Relaxed structures: Cu9In4 with Zn on 7 of 36 Cu sites

The cell and atoms relaxed within their starting symmetry. The learned potential PET-MAD chose the sites of any additives.

The crystal (Cu29In16Zn7), relaxed in r2SCAN:
52
Lattice="9.2102 0.0084 0.0094 0.0079 9.213 0.0441 0.009 0.0443 9.1435" pbc="T T T"
Cu 8.928 6.059 0.311
Cu 6.13 6.029 0.373
Cu 2.565 2.529 0.6
In 0.693 0.671 0.712
Zn 4.509 4.404 1.216
In 7.567 8.027 1.378
Cu 7.552 1.535 1.546
In 1.694 4.867 1.597
Cu 1.577 7.531 1.583
In 4.901 1.648 1.671
In 7.614 4.217 1.892
In 4.381 7.76 1.949
Cu 2.572 0.61 2.555
Cu 0.598 2.574 2.553
Cu 3.111 3.119 3.073
Cu 6.191 6.175 3.075
Zn 9.053 6.373 3.121
Cu 6.299 0.024 3.348
Cu 9.143 9.169 3.281
Zn 5.521 3.683 3.726
Zn 3.681 5.553 3.685
In 1.97 7.759 4.309
In 7.781 1.965 4.363
Zn 1.325 4.502 4.445
Zn 4.43 1.307 4.514
Cu 7.817 4.747 4.637
Cu 4.68 7.839 4.718
In 1.688 1.719 4.889
In 7.443 7.544 5.074
Cu 3.68 3.719 5.514
Zn 5.494 5.514 5.512
Cu 0.357 6.151 5.987
Cu 0.198 9.016 5.992
Cu 6.043 0.389 6.106
Cu 6.208 3.109 6.174
Cu 3.082 6.232 6.165
Cu 9.182 3.376 6.282
Cu 3.136 9.067 6.393
Cu 1.528 1.559 7.512
In 7.545 5.066 7.47
In 5.041 7.517 7.503
In 7.987 1.412 7.617
In 4.23 2.001 7.568
In 1.987 4.369 7.653
Cu 4.73 4.714 7.77
Cu 7.795 7.835 7.785
In 1.362 7.677 7.933
Cu 5.974 0.321 8.841
Cu 6.35 3.108 8.941
Cu 9.207 3.303 9.102
Cu 3.336 6.354 9.132
Cu 3.254 9.21 9.127
